Relaxed structures from a DFT study of the reaction O-H* + SiMe3(OEt) → O-SiMe3* + EtOH (first ligand exchange) on hydroxylated α-Al2O3(0001), with 15.3 bridging OH per nm²

They can include metastable forms and reference structures, such as a clean host or a free molecule. Learned potentials proposed many of the starting structures, and made any amorphous part.

A slab (Al49C5H35O85Si), relaxed in r2SCAN+rVV10 with the first 35 atoms held:
175
Lattice="12.5758 0 0 -6.2879 10.891 0 0 0 25" pbc="T T F"
Al 0.001 0 6
Al 8.085 1.556 6
Al 3.594 3.112 6
Al -0.897 4.668 6
Al 7.187 6.224 6
Al 2.696 7.78 6
Al -1.796 9.335 6
O 11.002 0.59 6.137
O 1.299 1.069 6.137
O 3.871 1.453 6.137
O 6.511 2.146 6.137
O 9.383 2.625 6.137
O -0.621 3.009 6.137
O 2.019 3.702 6.137
O 4.892 4.181 6.137
O 7.464 4.565 6.137
O -2.472 5.258 6.137
O 0.401 5.737 6.137
O 2.972 6.121 6.137
O 5.612 6.814 6.137
O -4.091 7.293 6.137
O -1.519 7.677 6.137
O 1.121 8.369 6.137
O 3.994 8.848 6.137
O 6.565 9.233 6.137
O -3.37 9.925 6.137
O -0.498 10.404 6.137
O 2.074 10.789 6.137
Al 5.391 1.038 7.002
Al 0.899 2.594 7.002
Al 8.984 4.149 7.002
Al 4.492 5.705 7.002
Al 0.001 7.261 7.002
Al -4.491 8.817 7.002
Al 3.594 10.373 7.002
Al 2.696 0.519 7.28
Al 10.78 2.075 7.28
Al 6.289 3.631 7.281
Al 1.797 5.187 7.281
Al -2.694 6.743 7.28
Al 5.39 8.298 7.282
Al 0.9 9.854 7.281
O 4.275 0.065 8.28
O 6.789 0.559 8.278
O 9.598 0.932 8.279
O -0.216 1.62 8.28
O 2.298 2.114 8.277
O 5.107 2.488 8.278
O 7.868 3.177 8.28
O 10.382 3.671 8.277
O 0.615 4.044 8.277
O 3.377 4.733 8.28
O 5.891 5.227 8.278
O 8.699 5.601 8.279
O -1.116 6.289 8.279
O 1.399 6.783 8.278
O 4.208 7.156 8.281
O 6.97 7.845 8.281
O -3.092 8.339 8.279
O -0.283 8.712 8.279
O 2.479 9.4 8.282
O 4.992 9.893 8.279
O -4.775 10.268 8.279
Al 3.594 3.111 9.149
Al -0.896 4.667 9.149
Al -1.794 9.334 9.149
Al 8.087 1.554 9.15
Al 7.187 6.222 9.15
Al 2.696 7.777 9.157
Al -6.287 10.889 9.15
Al 5.389 1.039 9.61
Al 0.897 2.595 9.61
Al 8.981 4.15 9.61
Al 4.487 5.707 9.613
Al -0.001 7.26 9.611
Al -4.494 8.818 9.611
Al 3.591 10.37 9.612
O 8.361 0.121 10.464
O 11.185 0.477 10.468
O 1.112 0.965 10.466
O 3.871 1.677 10.462
O 6.696 2.034 10.468
O 9.196 2.52 10.464
O -0.625 3.229 10.458
O 2.204 3.587 10.467
O 4.709 4.075 10.463
O 7.464 4.789 10.464
O -2.29 5.144 10.469
O 0.211 5.629 10.459
O 2.967 6.343 10.466
O 5.796 6.701 10.469
O 8.3 7.189 10.467
O -1.519 7.901 10.465
O 1.302 8.257 10.471
O 3.805 8.742 10.47
O 6.564 9.456 10.465
O -3.187 9.814 10.469
O -0.684 10.302 10.465
Al 2.696 0.52 11.383
Al 10.778 2.073 11.382
Al 6.292 3.63 11.384
Al 1.791 5.18 11.398
Al -2.692 6.74 11.386
Al 5.388 8.297 11.389
Al 0.901 9.852 11.386
Al 12.554 0.021 11.722
Al 8.063 1.576 11.721
Al 3.576 3.134 11.716
Al -0.913 4.681 11.718
Al 7.165 6.245 11.721
Al 2.668 7.79 11.734
Al -1.82 9.358 11.719
O 6.943 0.443 12.615
H 4.823 0.602 12.646
O 9.605 1.101 12.569
O -0.418 1.549 12.623
O 2.457 2.001 12.613
H 0.325 2.177 12.621
O 5.116 2.653 12.567
O 7.664 3.098 12.629
O -2.043 3.554 12.61
O 0.618 4.215 12.571
O 3.18 4.655 12.616
O 6.045 5.11 12.612
H 3.921 5.283 12.64
O 8.706 5.772 12.577
O -1.314 6.211 12.62
O 1.535 6.664 12.603
H -0.55 6.814 12.613
O 4.217 7.321 12.568
O 6.765 7.766 12.63
O -2.939 8.223 12.614
H 7.517 8.382 12.65
O -0.281 8.894 12.576
O 2.272 9.319 12.631
O 5.143 9.781 12.613
O -4.768 10.439 12.571
O -2.219 10.879 12.63
H 8.419 3.711 12.654
H 3.029 9.928 12.65
H 7.356 0.153 13.432
H 2.873 1.693 13.422
H -1.635 3.262 13.429
H 6.452 4.82 13.431
H -2.527 7.94 13.434
H 5.54 9.488 13.436
H 9.767 1.377 13.471
H 5.29 2.918 13.47
H 0.763 4.507 13.482
H 8.844 6.072 13.476
H 1.815 6.366 13.474
H 4.377 7.562 13.479
H -0.14 9.222 13.464
H -4.606 10.71 13.474
H -0.14 7.533 14.664
H 0.822 2.359 14.825
H 2.831 3.869 14.822
H -1.87 5.059 14.836
O 1.213 4.994 15.25
C 2.086 3.919 15.619
C 1.354 2.599 15.748
C 0.009 7.473 15.744
H 2.072 1.797 15.946
C -1.608 4.901 15.887
H 0.946 7.982 15.982
H -1.614 3.827 16.09
Si 0.051 5.68 16.228
H -0.808 8.008 16.236
H -2.388 5.357 16.503
H 0.638 2.612 16.573
H 2.593 4.174 16.557
C 0.539 5.471 18.019
H 1.516 5.915 18.223
H 0.575 4.423 18.326
H -0.188 5.972 18.662

A slab (Al49C5H35O85Si), relaxed in r2SCAN+rVV10 with the first 35 atoms held:
175
Lattice="12.5758 0 0 -6.2879 10.891 0 0 0 25" pbc="T T F"
Al 0.001 0 6
Al 8.085 1.556 6
Al 3.594 3.112 6
Al -0.897 4.668 6
Al 7.187 6.224 6
Al 2.696 7.78 6
Al -1.796 9.335 6
O 11.002 0.59 6.137
O 1.299 1.069 6.137
O 3.871 1.453 6.137
O 6.511 2.146 6.137
O 9.383 2.625 6.137
O -0.621 3.009 6.137
O 2.019 3.702 6.137
O 4.892 4.181 6.137
O 7.464 4.565 6.137
O -2.472 5.258 6.137
O 0.401 5.737 6.137
O 2.972 6.121 6.137
O 5.612 6.814 6.137
O -4.091 7.293 6.137
O -1.519 7.677 6.137
O 1.121 8.369 6.137
O 3.994 8.848 6.137
O 6.565 9.233 6.137
O -3.37 9.925 6.137
O -0.498 10.404 6.137
O 2.074 10.789 6.137
Al 5.391 1.038 7.002
Al 0.899 2.594 7.002
Al 8.984 4.149 7.002
Al 4.492 5.705 7.002
Al 0.001 7.261 7.002
Al -4.491 8.817 7.002
Al 3.594 10.373 7.002
Al 2.696 0.519 7.28
Al 10.78 2.075 7.281
Al 6.289 3.631 7.28
Al 1.797 5.187 7.281
Al -2.694 6.742 7.28
Al 5.39 8.298 7.281
Al 0.9 9.854 7.28
O 4.276 0.065 8.279
O 6.789 0.56 8.278
O 9.599 0.933 8.278
O -0.216 1.62 8.28
O 2.298 2.115 8.278
O 5.107 2.489 8.277
O 7.869 3.177 8.28
O 10.382 3.671 8.278
O 0.615 4.044 8.278
O 3.376 4.733 8.28
O 5.891 5.227 8.277
O 8.699 5.6 8.279
O -1.115 6.289 8.279
O 1.399 6.783 8.277
O 4.208 7.156 8.28
O 6.97 7.845 8.281
O -3.092 8.339 8.278
O -0.283 8.712 8.278
O 2.48 9.4 8.281
O 4.992 9.894 8.279
O -4.775 10.268 8.279
Al 3.595 3.111 9.148
Al -0.896 4.668 9.15
Al -1.793 9.334 9.149
Al 8.087 1.554 9.15
Al 7.187 6.222 9.151
Al 2.696 7.778 9.156
Al -6.287 10.889 9.151
Al 5.389 1.039 9.609
Al 0.896 2.595 9.611
Al 8.981 4.15 9.61
Al 4.487 5.707 9.612
Al -0.001 7.261 9.61
Al -4.494 8.817 9.611
Al 3.591 10.371 9.612
O 8.361 0.121 10.463
O 11.186 0.477 10.469
O 1.113 0.966 10.466
O 3.871 1.677 10.461
O 6.695 2.034 10.468
O 9.197 2.52 10.465
O -0.622 3.23 10.463
O 2.2 3.586 10.471
O 4.709 4.075 10.46
O 7.464 4.789 10.464
O -2.29 5.144 10.469
O 0.211 5.629 10.458
O 2.967 6.344 10.463
O 5.796 6.701 10.47
O 8.299 7.188 10.467
O -1.52 7.901 10.463
O 1.304 8.259 10.466
O 3.806 8.743 10.47
O 6.565 9.456 10.465
O -3.187 9.814 10.467
O -0.684 10.301 10.463
Al 2.696 0.519 11.378
Al 10.779 2.072 11.385
Al 6.291 3.631 11.384
Al 1.792 5.184 11.397
Al -2.692 6.74 11.385
Al 5.389 8.297 11.389
Al 0.901 9.851 11.384
Al 12.555 0.022 11.723
Al 8.063 1.576 11.722
Al 3.575 3.134 11.715
Al -0.916 4.68 11.718
Al 7.165 6.245 11.722
Al 2.668 7.791 11.732
Al -1.819 9.357 11.719
O 6.939 0.444 12.61
H 4.834 0.595 12.642
O 9.604 1.099 12.568
O -0.422 1.543 12.631
O 2.466 1.994 12.623
O 5.115 2.659 12.57
O 7.665 3.098 12.628
O -2.044 3.552 12.61
O 0.614 4.225 12.588
O 3.178 4.657 12.606
O 6.047 5.11 12.616
H 3.915 5.29 12.628
O 8.708 5.771 12.575
O -1.313 6.212 12.62
O 1.534 6.668 12.596
H -0.548 6.813 12.605
O 4.216 7.32 12.569
O 6.766 7.766 12.63
O -2.941 8.224 12.61
H 7.518 8.382 12.649
O -0.278 8.889 12.567
O 2.271 9.32 12.631
O 5.144 9.779 12.613
O -4.766 10.439 12.569
O -2.214 10.879 12.627
H 0.323 2.168 12.663
H 8.421 3.708 12.653
H 3.026 9.932 12.65
H 7.34 0.157 13.434
H 2.926 1.654 13.397
H -1.632 3.255 13.426
H 6.465 4.813 13.429
H -2.544 7.948 13.439
H 5.543 9.487 13.436
H 9.769 1.367 13.471
H 5.276 2.944 13.469
H 0.746 4.586 13.473
H 8.852 6.065 13.474
H 1.795 6.386 13.481
H 4.369 7.568 13.48
H -0.12 9.176 13.466
H -4.609 10.721 13.47
H 2.183 3.47 14.583
H -0.514 7.479 14.687
H -1.717 4.845 14.957
H 4.048 5.019 15.08
O 1.406 5.245 15.229
C 2.181 4.064 15.498
C -0.201 7.483 15.733
H 0.676 8.128 15.827
C 3.592 4.44 15.885
H 4.191 3.539 16.048
H -1.054 3.585 16.017
C -1.312 4.647 15.954
Si 0.174 5.737 16.238
H 1.703 3.474 16.291
H -1.008 7.909 16.335
H -2.103 4.836 16.685
H 3.608 5.029 16.804
C 0.74 5.649 18.016
H 1.582 6.322 18.195
H 1.047 4.643 18.31
H -0.07 5.948 18.686

A slab (Al49C5H35O85Si), relaxed in r2SCAN+rVV10 with the first 35 atoms held:
175
Lattice="12.5758 0 0 -6.2879 10.891 0 0 0 25" pbc="T T F"
Al 0.001 0 6
Al 8.085 1.556 6
Al 3.594 3.112 6
Al -0.897 4.668 6
Al 7.187 6.224 6
Al 2.696 7.78 6
Al -1.796 9.335 6
O 11.002 0.59 6.137
O 1.299 1.069 6.137
O 3.871 1.453 6.137
O 6.511 2.146 6.137
O 9.383 2.625 6.137
O -0.621 3.009 6.137
O 2.019 3.702 6.137
O 4.892 4.181 6.137
O 7.464 4.565 6.137
O -2.472 5.258 6.137
O 0.401 5.737 6.137
O 2.972 6.121 6.137
O 5.612 6.814 6.137
O -4.091 7.293 6.137
O -1.519 7.677 6.137
O 1.121 8.369 6.137
O 3.994 8.848 6.137
O 6.565 9.233 6.137
O -3.37 9.925 6.137
O -0.498 10.404 6.137
O 2.074 10.789 6.137
Al 5.391 1.038 7.002
Al 0.899 2.594 7.002
Al 8.984 4.149 7.002
Al 4.492 5.705 7.002
Al 0.001 7.261 7.002
Al -4.491 8.817 7.002
Al 3.594 10.373 7.002
Al 2.696 0.518 7.28
Al 10.78 2.075 7.281
Al 6.288 3.631 7.28
Al 1.797 5.187 7.28
Al -2.694 6.742 7.281
Al 5.389 8.3 7.281
Al 0.9 9.854 7.28
O 4.277 0.063 8.281
O 6.789 0.56 8.278
O 9.598 0.935 8.277
O -0.215 1.622 8.281
O 2.298 2.114 8.277
O 5.105 2.488 8.279
O 7.865 3.179 8.283
O 10.381 3.672 8.278
O 0.615 4.044 8.279
O 3.376 4.732 8.278
O 5.889 5.227 8.28
O 8.697 5.6 8.281
O -1.114 6.287 8.281
O 1.401 6.781 8.279
O 4.207 7.155 8.279
O 6.97 7.846 8.28
O -3.091 8.337 8.277
O -0.281 8.711 8.278
O 2.478 9.402 8.279
O 4.993 9.896 8.277
O -4.772 10.268 8.278
Al 3.593 3.111 9.145
Al 8.087 1.555 9.15
Al -0.898 4.665 9.151
Al 7.184 6.226 9.151
Al 2.697 7.782 9.156
Al -1.792 9.329 9.15
Al -6.286 10.889 9.154
Al 5.389 1.032 9.609
Al 0.893 2.59 9.61
Al 8.975 4.154 9.613
Al 4.49 5.709 9.607
Al 0.005 7.259 9.612
Al -4.492 8.818 9.61
Al 3.593 10.377 9.612
O 8.362 0.127 10.46
O 11.187 0.486 10.466
O 1.115 0.964 10.467
O 3.868 1.665 10.463
O 6.686 2.033 10.47
O 9.193 2.525 10.464
O -0.623 3.234 10.464
O 2.199 3.58 10.469
O 4.694 4.075 10.464
O 7.449 4.795 10.472
O -2.29 5.146 10.47
O 0.217 5.629 10.469
O 2.976 6.329 10.47
O 5.793 6.71 10.471
O 8.305 7.187 10.461
O -1.515 7.897 10.463
O 1.314 8.247 10.468
O 3.806 8.744 10.457
O 6.568 9.465 10.457
O -3.18 9.806 10.468
O -0.676 10.296 10.467
Al 2.695 0.498 11.386
Al 10.778 2.077 11.388
Al 6.27 3.632 11.383
Al 1.802 5.178 11.388
Al -2.69 6.741 11.388
Al 5.394 8.33 11.391
Al 0.917 9.845 11.378
Al -0.018 0.031 11.733
Al 8.057 1.588 11.72
Al 3.558 3.087 11.71
Al -0.917 4.688 11.721
Al 7.173 6.258 11.718
Al 2.707 7.782 11.735
Al -1.804 9.351 11.722
O 6.958 0.439 12.626
O 9.595 1.123 12.574
O -0.422 1.553 12.631
O 2.441 1.968 12.611
O 5.104 2.682 12.582
O 7.645 3.129 12.598
O -2.042 3.562 12.614
H 8.39 3.754 12.619
O 0.624 4.212 12.576
O 3.161 4.6 12.645
H 4.002 5.076 12.626
O 5.972 5.175 12.613
O 8.699 5.763 12.571
O -1.316 6.209 12.629
O 1.575 6.654 12.613
H -0.569 6.831 12.646
O 4.247 7.443 12.626
O 6.782 7.782 12.608
O -2.932 8.22 12.609
H 7.528 8.403 12.639
O -0.263 8.874 12.567
O 2.285 9.318 12.611
O 5.122 9.811 12.577
H 3.057 9.908 12.642
O -4.765 10.422 12.563
O -2.211 10.869 12.631
H 4.827 0.596 12.664
H 0.329 2.17 12.654
H 4.689 6.614 12.837
H 7.417 0.102 13.401
H 2.847 1.675 13.43
H -1.636 3.268 13.433
H -2.541 7.933 13.437
H 5.355 9.443 13.432
H 9.768 1.384 13.477
H 5.233 3.02 13.476
H 0.769 4.505 13.476
H 6.248 4.867 13.489
H 8.848 6.026 13.479
H 1.954 6.409 13.461
H -0.095 9.139 13.47
H -4.602 10.663 13.474
H 6.708 1.98 14.593
H 3.777 5.994 14.781
H 2.81 3.223 14.997
H 8.553 3.556 15.03
O 5.892 3.752 15.207
C 6.698 2.595 15.494
H 5.11 6.617 15.744
C 4.234 5.965 15.771
C 8.105 3.006 15.86
C 3.213 3.086 16.005
H 3.492 2.036 16.128
H 8.714 2.12 16.059
Si 4.67 4.226 16.244
H 6.239 2.013 16.304
H 3.519 6.39 16.48
H 2.412 3.298 16.719
H 8.117 3.634 16.753
C 5.283 4.157 18.008
H 6.122 4.839 18.16
H 5.605 3.157 18.308
H 4.486 4.459 18.691

A slab (Al49C5H35O85Si), relaxed in r2SCAN+rVV10 with the first 35 atoms held:
175
Lattice="12.5758 0 0 -6.2879 10.891 0 0 0 25" pbc="T T F"
Al 0.001 0 6
Al 8.085 1.556 6
Al 3.594 3.112 6
Al -0.897 4.668 6
Al 7.187 6.224 6
Al 2.696 7.78 6
Al -1.796 9.335 6
O 11.002 0.59 6.137
O 1.299 1.069 6.137
O 3.871 1.453 6.137
O 6.511 2.146 6.137
O 9.383 2.625 6.137
O -0.621 3.009 6.137
O 2.019 3.702 6.137
O 4.892 4.181 6.137
O 7.464 4.565 6.137
O -2.472 5.258 6.137
O 0.401 5.737 6.137
O 2.972 6.121 6.137
O 5.612 6.814 6.137
O -4.091 7.293 6.137
O -1.519 7.677 6.137
O 1.121 8.369 6.137
O 3.994 8.848 6.137
O 6.565 9.233 6.137
O -3.37 9.925 6.137
O -0.498 10.404 6.137
O 2.074 10.788 6.137
Al 5.39 1.038 7.002
Al 0.899 2.594 7.002
Al 8.984 4.149 7.002
Al 4.492 5.705 7.002
Al 0.001 7.261 7.002
Al -4.49 8.817 7.002
Al 3.594 10.373 7.002
Al 2.695 0.519 7.28
Al 10.78 2.075 7.281
Al 6.289 3.631 7.28
Al 1.797 5.187 7.281
Al -2.694 6.742 7.281
Al 5.39 8.298 7.281
Al 0.899 9.854 7.28
O 4.276 0.065 8.28
O 6.789 0.56 8.278
O 9.598 0.933 8.279
O -0.217 1.621 8.281
O 2.297 2.115 8.278
O 5.107 2.489 8.278
O 7.868 3.177 8.281
O 10.382 3.671 8.279
O 0.614 4.044 8.278
O 3.377 4.733 8.28
O 5.89 5.227 8.278
O 8.699 5.6 8.28
O -1.115 6.289 8.28
O 1.399 6.783 8.278
O 4.208 7.156 8.279
O 6.97 7.844 8.281
O -3.092 8.338 8.278
O -0.283 8.713 8.278
O 2.479 9.401 8.28
O 4.992 9.895 8.279
O -4.775 10.268 8.279
Al 3.594 3.111 9.149
Al -1.794 9.334 9.148
Al 0.001 -0.001 9.151
Al 8.087 1.555 9.151
Al -0.896 4.667 9.153
Al 7.187 6.222 9.152
Al 2.696 7.778 9.152
Al 5.389 1.039 9.61
Al 0.896 2.595 9.612
Al 8.981 4.15 9.612
Al 4.487 5.706 9.611
Al 0 7.26 9.611
Al -4.495 8.817 9.61
Al 3.591 10.372 9.612
O 8.361 0.121 10.465
O 11.185 0.478 10.471
O 1.111 0.964 10.463
O 3.87 1.676 10.46
O 6.695 2.033 10.469
O 9.197 2.521 10.468
O -0.621 3.231 10.468
O 2.201 3.589 10.47
O 4.707 4.076 10.464
O 7.463 4.788 10.465
O -2.289 5.144 10.47
O 0.21 5.627 10.46
O 2.969 6.344 10.461
O 5.796 6.7 10.47
O 8.298 7.188 10.466
O -1.519 7.901 10.464
O 1.303 8.261 10.465
O 3.807 8.744 10.467
O 6.563 9.456 10.464
O -3.187 9.814 10.466
O -0.684 10.301 10.465
Al 2.694 0.518 11.38
Al 10.782 2.074 11.389
Al 6.29 3.63 11.385
Al 1.792 5.185 11.398
Al -2.694 6.74 11.382
Al 5.39 8.297 11.387
Al 0.9 9.851 11.385
Al 12.554 0.022 11.724
Al 8.064 1.576 11.722
Al 3.572 3.132 11.716
Al -0.915 4.686 11.726
Al 7.164 6.244 11.723
Al 2.672 7.79 11.724
Al -1.821 9.357 11.717
O 6.943 0.441 12.616
H 4.819 0.605 12.647
O 9.604 1.1 12.571
O -0.421 1.543 12.631
O 2.449 1.994 12.603
O 5.113 2.654 12.567
O 7.663 3.097 12.63
O -2.042 3.556 12.617
O 0.618 4.228 12.596
O 3.176 4.653 12.62
O 6.046 5.108 12.619
H 3.916 5.283 12.632
O 8.707 5.769 12.57
O -1.316 6.219 12.62
O 1.534 6.672 12.577
H -0.556 6.828 12.609
O 4.217 7.323 12.566
O 6.765 7.766 12.629
O -2.944 8.224 12.608
H 7.518 8.381 12.649
O -0.284 8.889 12.58
O 2.276 9.318 12.628
O 5.143 9.778 12.613
H 3.031 9.931 12.647
O -4.768 10.435 12.567
O -2.219 10.878 12.627
H 0.328 2.162 12.661
H 8.419 3.709 12.651
H 7.358 0.155 13.434
H 2.847 1.685 13.42
H -1.627 3.269 13.434
H 6.467 4.809 13.429
H -2.536 7.936 13.428
H 5.545 9.485 13.434
H 9.769 1.374 13.473
H 5.278 2.915 13.473
H 0.772 4.544 13.492
H 8.865 6.045 13.472
H 1.763 6.388 13.471
H 4.368 7.583 13.474
H -0.158 9.223 13.469
H -4.602 10.7 13.471
H 2.912 3.331 14.682
H 4.477 5.858 14.838
H 1.477 8.369 14.761
H -0.401 6.688 14.858
O 1.335 5.719 15.244
C 0.378 6.717 15.623
C 0.994 8.1 15.704
C 2.757 3.361 15.763
C 4.149 6.059 15.862
H 0.215 8.837 15.922
H 1.865 2.775 15.998
H 4.041 7.14 15.985
Si 2.562 5.147 16.22
H 3.614 2.902 16.261
H 4.946 5.731 16.536
H 1.734 8.162 16.505
H -0.076 6.437 16.58
C 2.074 5.355 18.012
H 1.13 4.852 18.232
H 1.973 6.403 18.304
H 2.838 4.911 18.656

A slab (Al49C3H29O84Si), relaxed in r2SCAN+rVV10 with the first 35 atoms held:
166
Lattice="12.5758 0 0 -6.2879 10.891 0 0 0 25" pbc="T T F"
Al 0.001 0 6
Al 8.085 1.556 6
Al 3.594 3.112 6
Al -0.897 4.668 6
Al 7.187 6.224 6
Al 2.696 7.78 6
Al -1.796 9.335 6
O 11.002 0.59 6.137
O 1.299 1.069 6.137
O 3.871 1.453 6.137
O 6.511 2.146 6.137
O 9.383 2.625 6.137
O -0.621 3.009 6.137
O 2.019 3.702 6.137
O 4.892 4.181 6.137
O 7.464 4.565 6.137
O -2.472 5.258 6.137
O 0.401 5.737 6.137
O 2.972 6.121 6.137
O 5.612 6.814 6.137
O -4.091 7.293 6.137
O -1.519 7.677 6.137
O 1.121 8.369 6.137
O 3.994 8.848 6.137
O 6.565 9.233 6.137
O -3.37 9.925 6.137
O -0.498 10.404 6.137
O 2.074 10.789 6.137
Al 5.391 1.038 7.002
Al 0.899 2.594 7.002
Al 8.984 4.149 7.002
Al 4.492 5.705 7.002
Al 0.001 7.261 7.002
Al -4.491 8.817 7.002
Al 3.594 10.373 7.002
Al 2.695 0.519 7.279
Al 10.78 2.075 7.28
Al 6.289 3.631 7.28
Al 1.798 5.188 7.283
Al -2.694 6.742 7.28
Al 5.39 8.298 7.282
Al 0.9 9.854 7.28
O 4.276 0.065 8.276
O 6.79 0.56 8.276
O 9.598 0.933 8.278
O -0.215 1.622 8.278
O 2.298 2.115 8.276
O 5.107 2.488 8.278
O 7.869 3.177 8.28
O 10.381 3.672 8.276
O 0.617 4.047 8.28
O 3.376 4.736 8.285
O 5.89 5.225 8.273
O 8.7 5.601 8.278
O -1.111 6.287 8.283
O 1.401 6.784 8.285
O 4.202 7.153 8.289
O 6.971 7.845 8.277
O -3.091 8.338 8.275
O -0.28 8.711 8.279
O 2.475 9.401 8.282
O 4.992 9.894 8.277
O -4.774 10.269 8.277
Al 0.002 0.001 9.149
Al 8.087 1.555 9.15
Al 3.595 3.11 9.149
Al -0.896 4.664 9.149
Al 7.185 6.221 9.147
Al -1.792 9.334 9.144
Al 2.692 7.783 9.166
Al 5.391 1.038 9.608
Al 0.899 2.597 9.611
Al 8.982 4.15 9.609
Al 4.483 5.706 9.617
Al 0.001 7.259 9.615
Al -4.492 8.818 9.606
Al 3.591 10.372 9.611
O 8.362 0.12 10.464
O 11.187 0.479 10.465
O 1.113 0.966 10.465
O 3.872 1.672 10.461
O 6.698 2.032 10.466
O 9.198 2.521 10.464
O -0.627 3.235 10.45
O 2.212 3.585 10.463
O 4.712 4.075 10.463
O 7.465 4.788 10.462
O -2.285 5.147 10.466
O 0.226 5.643 10.488
O 2.95 6.338 10.499
O 5.804 6.699 10.452
O 8.299 7.188 10.46
O -1.524 7.898 10.456
O 1.305 8.246 10.49
O 3.8 8.742 10.46
O 6.565 9.459 10.456
O -3.187 9.815 10.461
O -0.682 10.3 10.456
Al 2.695 0.516 11.383
Al 10.783 2.077 11.381
Al 6.295 3.629 11.383
Al 1.808 5.169 11.42
Al -2.699 6.742 11.38
Al 5.394 8.301 11.367
Al 0.904 9.852 11.384
Al 12.553 0.02 11.722
Al 8.065 1.575 11.722
Al 3.583 3.119 11.714
Al -0.918 4.694 11.717
Al 7.163 6.246 11.717
Al -1.82 9.357 11.706
Al 2.675 7.781 11.757
O 0.629 4.204 12.52
O 4.259 7.317 12.502
O -0.279 8.88 12.542
O 6.943 0.439 12.61
H 4.825 0.597 12.644
O 9.609 1.105 12.566
O -0.42 1.547 12.622
O 2.453 1.997 12.613
H 0.339 2.154 12.63
O 5.123 2.648 12.563
O 7.667 3.098 12.627
O -2.036 3.562 12.61
H 8.422 3.71 12.647
O 3.185 4.631 12.623
O 6.045 5.11 12.614
H 3.926 5.259 12.644
O 8.706 5.769 12.564
O -1.32 6.217 12.627
H -0.598 6.867 12.612
O 6.77 7.77 12.618
O -2.945 8.227 12.599
H 7.525 8.381 12.641
O 2.281 9.32 12.636
O 5.139 9.781 12.601
O -4.768 10.436 12.563
O -2.216 10.873 12.623
H 3.042 9.926 12.651
O 1.628 6.682 12.819
H 7.339 0.154 13.437
H 2.857 1.7 13.431
H -1.64 3.267 13.433
H 0.824 4.33 13.446
H 6.461 4.815 13.428
H 4.482 7.439 13.422
H -2.568 7.955 13.438
H -0.158 9.159 13.449
H 5.518 9.475 13.428
H 9.775 1.364 13.472
H 5.286 2.91 13.468
H 8.869 6.034 13.469
H -4.603 10.688 13.471
Si 1.653 6.678 14.468
H -0.566 7.765 14.945
H 1.805 4.205 15.006
H 4.095 6.37 15.015
H 3.64 8.101 15.034
H 0.115 4.778 15.147
H 0.774 8.943 15.083
C 1.166 5.047 15.284
C 3.307 7.085 15.265
C 0.47 7.907 15.259
H 3.167 7.04 16.349
H 0.503 7.751 16.341
H 1.302 5.2 16.359
